Relaxed structures: amorphous Sb31Ge20Sn6Te43

A learned potential made each cell by melting and quenching, and DFT then relaxed it at 0 K.

A cell of the glass, with its volume free (Ge20Sb30Sn6Te42), relaxed in r2SCAN+rVV10:
98
Lattice="14.6892 0 0 0 14.6892 0 0 0 14.6892" pbc="T T T"
Sb 12.294 2.13 0.432
Te 4.85 2.686 0.505
Te 3.572 7.115 0.548
Sb 14.589 9.027 1.094
Te 7.324 5.454 1.426
Ge 8.063 13.022 1.523
Sn 3.373 13.566 1.723
Sn 4.749 9.95 1.84
Te 0.78 2.217 1.946
Te 10.328 10.778 1.945
Te 12.292 5.006 2.03
Sb 11.961 8.27 2.127
Te 8.619 1.034 2.203
Ge 3.325 2.625 2.643
Ge 5.136 6.194 2.6
Ge 8.292 7.81 2.593
Sb 0.484 13.357 2.647
Ge 11.231 1.111 2.726
Ge 0.549 10.728 3.046
Te 5.803 12.426 2.984
Te 1.33 6.277 3.172
Ge 14.378 4.255 3.316
Sb 11.872 13.188 3.494
Ge 3.463 4.804 3.811
Te 5.969 8.195 4.043
Te 4.005 0.786 4.275
Sb 10.998 3.244 4.399
Te 2.666 10.111 4.451
Te 9.534 6.446 4.714
Te 6.608 3.782 4.809
Te 13.35 10.335 4.849
Sb 7.858 0.25 4.947
Te 8.414 10.605 4.883
Sb 0.573 0.999 5.162
Ge 9.653 12.875 5.152
Sb 13.666 3.392 5.751
Te 12.896 14.311 6.036
Sb 2.458 3.928 6.125
Ge 10.808 8.537 6.067
Sb 0.512 7.976 6.222
Sb 2.21 12.506 6.184
Te 9.759 1.667 6.584
Te 12.745 6.584 6.606
Sb 4.913 2.489 6.682
Sb 7.473 5.832 6.7
Ge 14.149 12.04 6.813
Te 6.089 13.623 7.29
Te 2.519 6.261 7.637
Te 5.061 9.545 7.635
Sn 7.815 11.149 7.729
Te 1.77 0.474 7.841
Sb 10.33 12.956 7.826
Te 9.035 8.279 8.184
Sb 12.107 10.669 8.161
Sb 9.456 4.28 8.298
Ge 2.938 11.002 8.337
Te 5.441 4.403 8.814
Te 0.855 9.349 8.786
Ge 7.02 0.295 9.286
Ge 7.453 2.799 9.352
Te 14.491 3.501 9.465
Sb 14.36 13.921 9.468
Ge 6.157 8.619 9.928
Te 12.578 7.165 10.04
Te 10.791 1.752 10.303
Sb 3.038 2.321 10.266
Sb 3.685 12.651 10.363
Sb 8.984 13.555 10.493
Ge 10.123 8.137 10.687
Sb 0.901 5.779 10.785
Te 7.538 10.978 10.813
Te 12.382 11.606 10.823
Te 8.881 5.703 10.964
Sb 5.196 0.604 11.216
Sb 13.522 1.445 11.251
Ge 1.279 13.085 11.542
Te 4.008 8.699 11.648
Sn 11.373 4.383 11.79
Te 3.487 4.756 11.789
Te 7.018 2.782 11.995
Sb 14.602 10.211 12.039
Te 1.735 0.97 12.513
Ge 13.097 7.924 12.509
Sb 4.991 11.266 12.655
Sn 9.179 0.869 12.863
Te 14.373 5.716 13.366
Sb 5.903 7.24 13.559
Sb 10.836 10.875 13.875
Te 6.79 13.725 13.952
Te 11.707 14.205 14.005
Ge 4.243 0.215 14.134
Sb 10.881 7.969 14.058
Te 9.952 3.46 14.243
Ge 13.499 10.966 14.324
Sn 2.378 4.432 14.474
Te 2.64 11.411 14.506
Sb 14.533 13.399 14.539
Te 7.091 9.515 14.676

A cell of the glass, with its volume free (Ge20Sb32Sn6Te44), relaxed in r2SCAN+rVV10:
102
Lattice="14.9186 0 0 0 14.9186 0 0 0 14.9186" pbc="T T T"
Sb 14.087 12.507 0.103
Sb 0.418 8.294 0.229
Te 13.222 5.826 0.445
Te 5.013 7.347 0.382
Ge 13.149 1.327 0.512
Te 2.114 10.745 0.536
Te 6.079 3.231 0.586
Te 0.871 14.811 0.616
Te 10.646 2.708 0.755
Ge 7.274 8.513 1.204
Ge 8.411 0.94 1.291
Sb 3.622 2.142 1.389
Ge 14.603 3.718 1.435
Te 2.267 4.775 1.396
Te 9.979 13.525 1.532
Te 5.616 14.27 1.467
Ge 7.13 12.124 2.26
Te 10.757 9.428 2.435
Te 9.167 5.409 2.539
Ge 13.515 12.752 2.748
Sn 12.088 6.791 2.997
Te 14.725 8.584 3.014
Ge 2.135 10.347 3.222
Te 12.621 0.34 3.283
Te 5.134 10.444 3.3
Sb 6.424 3.643 3.587
Sb 5.049 6.255 3.744
Sb 7.62 7.554 3.803
Sb 0.432 1.239 3.979
Te 8.72 1.462 4.049
Ge 12.029 11.12 3.963
Te 0.906 12.725 3.981
Sb 4.394 14.289 4.004
Sb 1.78 6.005 4.064
Te 14.366 4.028 4.191
Sb 3.936 2.22 4.262
Sb 10.523 3.613 4.498
Te 6.806 13.697 5.357
Te 10.268 12.423 5.471
Ge 5.771 11.284 5.71
Te 13.545 10.046 5.94
Sb 9.051 5.588 6.126
Sb 11.353 7.717 6.063
Te 2.663 9.214 6.309
Ge 12.405 14.608 6.284
Ge 5.164 5.947 6.377
Te 6.769 3.72 6.59
Te 2.685 5.07 6.709
Te 0.105 0.889 6.764
Sb 3.463 11.869 6.903
Te 7.405 9.642 7.004
Te 10.744 1.716 7.083
Sb 13.364 6.01 7.201
Ge 11.585 11.184 7.408
Sn 0.422 12.91 7.414
Te 4.623 1.51 7.648
Ge 6.262 7.391 8.187
Sb 14.8 8.208 8.349
Sb 10.447 9.038 8.589
Sb 3.893 8.559 8.792
Te 12.602 13.148 8.844
Te 8.317 13.973 8.862
Sb 9.2 5.749 8.972
Ge 11.789 5.146 9.231
Sb 12.304 2.486 9.332
Sb 5.5 14.315 9.329
Ge 4.327 11.188 9.355
Te 0.972 3.149 9.559
Te 1.631 14.325 9.611
Sb 2.092 6.442 9.672
Ge 3.583 2.602 9.892
Te 4.76 4.957 10.049
Ge 12.789 8.737 9.977
Sb 7.817 3.504 10.156
Sb 6.94 11.11 10.191
Ge 2.697 12.353 10.854
Sb 10.125 1.996 11.111
Te 6.285 8.551 11.348
Sb 9.906 13.823 11.307
Te 12.425 6.519 11.432
Te 1.177 10.286 11.421
Te 9.86 10.838 11.525
Sb 13.323 10.929 11.547
Sb 5.032 1.058 11.715
Sn 9.073 7.535 11.745
Sb 0.359 4.218 12.133
Te 13.502 1.86 12.601
Te 2.261 6.933 12.564
Ge 6.182 12.482 12.569
Te 7.961 4.882 12.677
Ge 1.194 0.443 12.947
Sb 3.7 13.694 12.97
Te 7.749 14.598 12.989
Sb 11.165 3.723 13.13
Sn 4.839 5.113 13.247
Te 2.518 2.808 13.311
Sn 4.093 9.339 13.428
Te 12.924 9.403 13.948
Sb 11.733 14.074 14.295
Sn 9.925 10.73 14.532
Te 9.419 7.74 14.662
Te 6.831 10.887 14.691

A cell of the glass, with its volume free (Ge20Sb30Sn6Te42), relaxed in r2SCAN+rVV10:
98
Lattice="14.8837 0 0 0 14.8837 0 0 0 14.8837" pbc="T T T"
Sb 5.885 3.5 0.098
Ge 6.861 8.015 0.148
Te 5.653 14.624 0.181
Sb 3.461 6.83 0.372
Sb 0.347 14.338 0.883
Ge 0.355 3.948 0.95
Te 2.153 1.988 1.49
Te 8.648 9.979 1.49
Ge 12.717 4.085 1.576
Sn 10.667 7.475 1.782
Te 2.449 12.814 2.036
Ge 9.201 13.31 2.145
Sn 11.838 12.538 2.382
Ge 6.156 6.632 2.474
Sn 2.714 9.196 2.556
Sn 6.572 12.372 2.648
Te 1.04 6.756 2.738
Te 9.708 0.929 2.833
Te 5.156 4.175 2.762
Te 12.575 9.936 3.329
Te 13.751 14.266 3.605
Te 12.368 5.589 3.784
Te 8.45 6.618 3.99
Ge 8.472 9.227 3.96
Sb 12.719 2.851 4.355
Te 4.55 7.715 4.403
Te 6.116 14.71 4.499
Te 0.607 2.883 4.591
Sb 2.702 5.358 4.582
Ge 10.59 9.854 5.041
Te 1.478 10.493 5.047
Te 6.563 10.62 5.118
Sn 8.835 0.209 5.416
Sb 14.707 8.233 5.509
Sn 13.815 12.023 5.687
Te 10.231 12.337 5.866
Te 11.135 7.958 6.699
Te 9.219 3.678 6.814
Ge 11.777 3.02 6.892
Te 5.619 4.58 6.939
Te 3.601 1.371 7.008
Te 1.648 6.642 7.068
Ge 7.81 12.041 7.137
Ge 5.632 14.497 7.165
Sb 6.955 7.145 7.26
Te 0.9 13.571 7.379
Te 11.682 0.448 7.523
Sb 3.481 8.966 7.527
Te 4.452 12.062 7.817
Sb 0.596 2.887 8.066
Sb 13.62 8.657 8.21
Ge 14.147 0.543 8.337
Sb 9.238 5.928 8.581
Te 13.126 4.396 8.69
Te 8.512 9.903 8.653
Te 12.607 11.246 8.665
Sb 7.812 0.797 9.104
Ge 5.4 4.102 9.523
Sb 5.2 7.622 9.511
Ge 3.417 0.848 9.556
Te 1.588 9.602 9.58
Ge 1.174 12.212 9.691
Sb 6.279 10.221 10.315
Te 3.054 4.925 10.386
Sb 3.595 13.154 10.396
Sb 9.955 2.201 10.592
Sb 5.626 1.77 10.729
Te 7.551 5.147 10.728
Sb 10.154 12.622 10.69
Sb 1.612 2.453 10.751
Sb 7.408 13.447 10.921
Te 13.795 14.806 10.919
Ge 13.887 12.025 10.963
Te 14.012 6.54 11.229
Ge 11.178 0.052 11.629
Sb 13.887 9.245 12.158
Sb 9.966 7.548 12.339
Sb 12.391 4.544 12.687
Sb 7.893 9.509 12.671
Sb 8.161 2.387 12.849
Te 1.83 13.936 13.024
Sb 3.029 8.721 13.096
Ge 9.862 11.407 13.054
Ge 7.699 14.639 13.333
Te 5.529 5.903 13.494
Te 14.215 2.575 13.612
Sb 1.685 5.109 13.796
Sb 3.341 2.69 13.876
Sb 11.563 9.454 13.927
Te 4.869 10.772 13.959
Sb 11.634 0.208 14.292
Te 0.756 9.773 14.374
Ge 9.494 13.431 14.53
Te 10.33 2.793 14.644
Ge 3.621 12.965 14.586
Te 8.924 6.199 14.668
Te 13.235 12.178 14.844
Te 13.012 6.256 14.855

A cell of the glass, with its volume free (Ge20Sb32Sn6Te44), relaxed in r2SCAN+rVV10:
102
Lattice="14.8779 0 0 0 14.8779 0 0 0 14.8779" pbc="T T T"
Te 4.95 7.287 0.04
Te 8.456 4.24 0.055
Te 12.328 5.207 0.932
Te 6.586 11.067 1.046
Te 0.588 2.835 1.067
Te 8.994 8.015 1.091
Te 12.734 9.514 1.283
Sb 12.383 13.587 1.336
Sb 9.454 1.439 1.385
Ge 2.945 9.194 1.836
Te 3.538 14.853 1.996
Sn 6.964 13.836 2.263
Sb 0.097 5.668 2.378
Te 1.261 11.38 2.537
Ge 10.223 5.445 2.611
Sn 6.914 6.536 2.597
Te 6.472 2.337 2.746
Ge 2.559 2.365 2.728
Sb 4.418 4.362 2.865
Ge 10.421 9.485 2.877
Ge 4.951 10.254 2.944
Te 9.856 13.796 2.985
Te 13.843 0.396 3.353
Sb 13.835 8.157 3.531
Te 10.693 2.865 3.742
Te 2.627 7.424 3.879
Sb 2.341 13.484 4.136
Te 6.618 8.853 4.4
Te 11.316 7.275 4.499
Ge 8.204 3.057 4.641
Ge 4.456 11.961 4.668
Te 12.411 11.493 4.804
Te 14.296 4.246 4.93
Sb 1.34 2.117 5.097
Sn 0.235 10.337 5.19
Te 8.103 5.615 5.271
Te 6.606 13.32 5.309
Ge 13.171 13.904 5.457
Sb 4.944 1.111 5.675
Ge 4.527 7.863 5.904
Te 3.589 3.743 6.095
Ge 1.217 5.846 6.446
Te 3.824 10.364 6.688
Sb 9.611 11.461 6.825
Te 11.237 0.292 6.863
Sb 7.394 2.01 6.977
Te 14.187 7.769 6.989
Te 0.362 13.456 7.06
Sb 6.37 4.654 7.441
Te 11.15 4.45 7.63
Sb 14.38 2.274 7.754
Sb 10.869 9.011 7.812
Sb 4.083 14.533 8.036
Te 8.26 7.999 8.477
Sn 1.271 9.345 8.523
Sb 13.751 11.616 8.62
Sb 7.274 11.7 8.597
Te 0.436 4.673 8.837
Te 3.307 7.142 8.819
Sb 11.05 13 8.821
Ge 11.853 2.171 8.901
Sb 1.94 1.257 9.111
Sn 12.815 6.199 9.413
Sn 8.678 5.057 9.475
Te 8.167 14.081 9.732
Sb 5.622 1.222 9.97
Te 3.599 3.357 10.124
Ge 8.539 10.001 10.272
Sb 5.325 8.881 10.544
Te 11.192 10.082 10.473
Sb 3.586 11.215 10.743
Ge 14.625 12.834 10.858
Te 13.122 0.09 11.072
Te 9.501 2.437 11.136
Te 14.8 8.452 11.141
Ge 1.782 14.389 11.151
Sb 2.067 6.47 11.33
Te 6.227 5.228 11.381
Ge 4.204 14.717 11.793
Te 13.489 4.395 11.909
Te 10.196 6.479 11.87
Sb 5.73 12.589 12.229
Ge 3.825 8.079 12.628
Te 7.438 9.487 12.589
Sb 10.41 14.6 12.736
Sb 7.144 2.767 12.79
Sb 0.38 0.977 12.918
Ge 10.818 4.109 13.017
Ge 13.686 6.797 13.062
Sb 14.156 11.474 13.197
Ge 7.819 6.633 13.266
Sb 2.514 10.329 13.306
Sb 1.984 4.17 13.75
Te 11.304 11.911 13.668
Te 3.585 1.342 13.81
Te 7.8 14.705 14.167
Te 1.027 6.82 14.54
Ge 11.575 7.535 14.458
Sb 4.655 4.435 14.747
Sb 4.271 12.232 14.669
Te 0.323 13.63 14.723
Sb 11.906 1.192 14.772

A cell of the glass, with its volume free (Ge20Sb30Sn6Te42), relaxed in r2SCAN+rVV10:
98
Lattice="14.7498 0 0 0 14.7498 0 0 0 14.7498" pbc="T T T"
Te 7.159 0.244 0.006
Ge 4.799 9.704 0.187
Ge 8.346 5.107 0.343
Sb 6.654 7.355 0.4
Te 0.096 5.917 0.525
Te 12.352 9.433 0.845
Te 8.777 9.152 1.147
Sb 14.457 3.145 1.187
Te 2.506 8.457 1.227
Sb 2.97 12.565 1.561
Te 0.057 12.682 1.623
Sb 10.469 12.919 1.552
Te 6.084 11.607 1.904
Ge 8.984 0.646 1.972
Ge 8.367 3.246 2.099
Sb 3.341 5.879 2.129
Sn 5.175 0.277 2.248
Te 5.717 3.255 2.42
Sb 13.433 6.789 2.813
Te 12.278 3.613 2.937
Te 1.71 2.482 3.026
Sb 5.911 6.891 3.138
Sb 2.766 10.366 3.528
Te 9.862 11.415 3.922
Te 12.331 0.153 3.999
Te 13.945 9.463 4.045
Te 7.643 0.015 4.198
Sb 5.446 9.5 4.315
Te 8.871 4.31 4.431
Te 1.004 6.545 4.533
Sb 0.485 13.984 4.835
Sn 11.343 8.599 4.928
Te 3.361 13.028 4.908
Ge 1.081 4.009 5.09
Ge 6.182 2.969 5.256
Ge 13.403 3.578 5.376
Ge 11.518 12.81 5.45
Te 3.754 1.572 5.876
Sn 9.526 1.582 5.931
Te 4.854 5.189 6.241
Sb 13.894 11.704 6.176
Ge 12.545 1.446 6.448
Sb 3.843 8.222 6.353
Te 12.607 5.891 6.493
Sb 5.425 12.502 6.898
Ge 2.695 3.764 7.045
Te 8.595 7.081 6.982
Sb 1.963 10.426 6.979
Te 0.448 0.535 7.409
Te 9.851 13.549 7.416
Sb 10.159 4.775 7.466
Te 11.635 9.791 7.681
Te 7.449 2.059 7.981
Sb 0.8 7.971 8.043
Sb 7.657 10.365 7.97
Sn 5.002 0.366 8.273
Ge 5.582 8.699 8.316
Ge 13.818 13.199 8.447
Sb 0.357 4.347 8.726
Sb 3.394 12.031 8.94
Ge 9.473 8.552 9.123
Te 11.85 2.045 9.231
Sb 6.237 6.258 9.181
Ge 13.693 9.386 9.321
Ge 11.655 14.178 9.274
Ge 4.228 9.753 10.057
Te 10.354 5.507 10.232
Ge 2.395 8.116 10.178
Ge 13.096 5.559 10.284
Sb 0.266 11.567 10.259
Te 3.649 5.84 10.358
Ge 7.557 11.355 10.445
Sn 8.167 1.115 10.774
Te 6.369 13.626 10.91
Te 4.474 2.343 11.055
Te 0.55 0.634 11.179
Ge 10.16 13.934 11.237
Sb 1.259 3.416 11.311
Te 7.507 7.561 11.482
Sb 13.009 7.968 11.492
Te 9.977 11.306 11.467
Sb 10.768 2.822 11.837
Sb 6.014 9.879 12.048
Sb 3.191 14.694 12.04
Te 0.921 8.066 12.388
Te 13.393 4.013 12.49
Te 13.449 12.118 12.58
Te 7.691 3.982 12.817
Te 11.254 0.304 13.413
Sb 10.465 8.407 13.71
Te 3.131 11.531 13.655
Sb 5.099 3.119 13.769
Te 3.901 5.659 14.002
Sn 14.401 0.124 14.118
Sb 0.117 10.457 14.465
Te 2.7 1.004 14.606
Te 10.864 5.777 14.73
Sb 8.067 12.173 14.719

A cell of the glass, with its volume free (Ge20Sb32Sn6Te44), relaxed in r2SCAN+rVV10:
102
Lattice="14.8621 0 0 0 14.8621 0 0 0 14.8621" pbc="T T T"
Sb 7.267 7.994 0.055
Ge 5.597 2.516 0.208
Te 2.37 11.706 0.156
Te 8.661 0.437 0.309
Te 11.553 2.92 0.6
Sb 0.171 9.488 0.906
Te 9.764 11.392 0.9
Te 7.643 5.27 0.983
Sn 0.874 14.058 1.249
Sb 11.138 13.81 1.613
Te 12.987 7.539 1.671
Sb 4.755 11.57 1.733
Sn 10.518 5.503 1.865
Te 0.612 2.511 2.126
Sb 3.997 5.253 2.094
Ge 3.986 9.034 2.123
Sb 1.242 6.019 2.5
Te 13.598 12.407 2.543
Ge 7.509 8.89 2.715
Sn 11.559 9.846 2.789
Ge 7.528 13.338 2.979
Ge 1.739 8.696 3.051
Sb 13.091 1.427 3.254
Te 2.613 13.639 3.57
Te 9.581 7.777 3.841
Te 5.451 7.711 3.891
Te 9.753 3.486 4.021
Ge 0.38 10.795 4.103
Sb 6.099 2.207 4.22
Te 9.893 14.108 4.215
Te 3.334 2.936 4.342
Te 7.211 11.041 4.433
Sb 12.61 4.033 4.551
Te 5.992 14.336 5.083
Te 0.376 5.964 5.251
Sb 9.953 11.321 5.389
Te 13.255 9.539 5.459
Ge 14.366 0.818 5.564
Sb 8.394 5.4 5.619
Sb 2.208 0.583 5.669
Sb 2.358 8.208 5.686
Te 13.278 13.382 6.43
Te 3.953 10.721 6.479
Sb 11.004 6.394 6.609
Sb 1.263 11.883 6.566
Te 6.924 3.055 6.804
Sb 13.569 2.88 7.113
Sb 1.914 4.227 7.112
Sb 8.183 0.103 7.23
Te 4.298 5.942 7.364
Sb 0.349 9.305 7.528
Sb 11.128 1.282 7.565
Ge 7.396 8.178 7.68
Te 10.035 8.908 7.669
Te 9.205 12.375 7.902
Ge 4.068 0.017 7.951
Ge 2.005 13.507 8.581
Ge 4.042 9.762 8.98
Sb 11.817 5.072 9.059
Te 0.418 5.754 9.15
Sb 12.468 14.055 9.093
Te 3.213 2.309 9.206
Ge 2.922 7.341 9.301
Sb 0.197 0.468 9.434
Te 9.88 3.02 9.384
Te 6.634 10.236 9.387
Sn 5.638 4.081 9.643
Te 7.978 6.254 9.56
Ge 7.37 0.889 9.863
Te 13.151 10.817 9.897
Ge 10.482 7.107 10.431
Te 2.632 11.625 10.357
Te 5.287 14.056 10.546
Te 9.154 14.076 11.079
Te 13.264 2.863 11.275
Sn 13.174 8.206 11.306
Te 4.113 6.048 11.365
Sb 0.996 4.19 11.469
Sn 6.494 8.065 11.567
Ge 11.26 11.597 11.843
Te 1.31 8.58 11.873
Te 9.212 9.73 11.934
Sb 3.63 1.102 12.018
Ge 0.124 11.113 11.972
Sb 1.132 14.439 12.023
Te 6.744 2.884 12.484
Te 10.352 5.658 12.796
Sb 10.269 1.177 12.899
Te 4.41 9.896 12.854
Ge 7.615 5.42 13.046
Ge 14.295 1.365 13.183
Sb 6.87 13.844 13.319
Te 12.481 14.301 13.444
Sb 14.376 5.668 13.505
Te 12.769 10.063 13.549
Sb 10.13 8.254 14.18
Ge 1.352 7.484 14.35
Sb 6.555 11.021 14.35
Te 4.473 0.03 14.678
Te 3.154 3.623 14.685
Ge 14.079 3.245 14.847
Sb 4.066 7.406 14.842
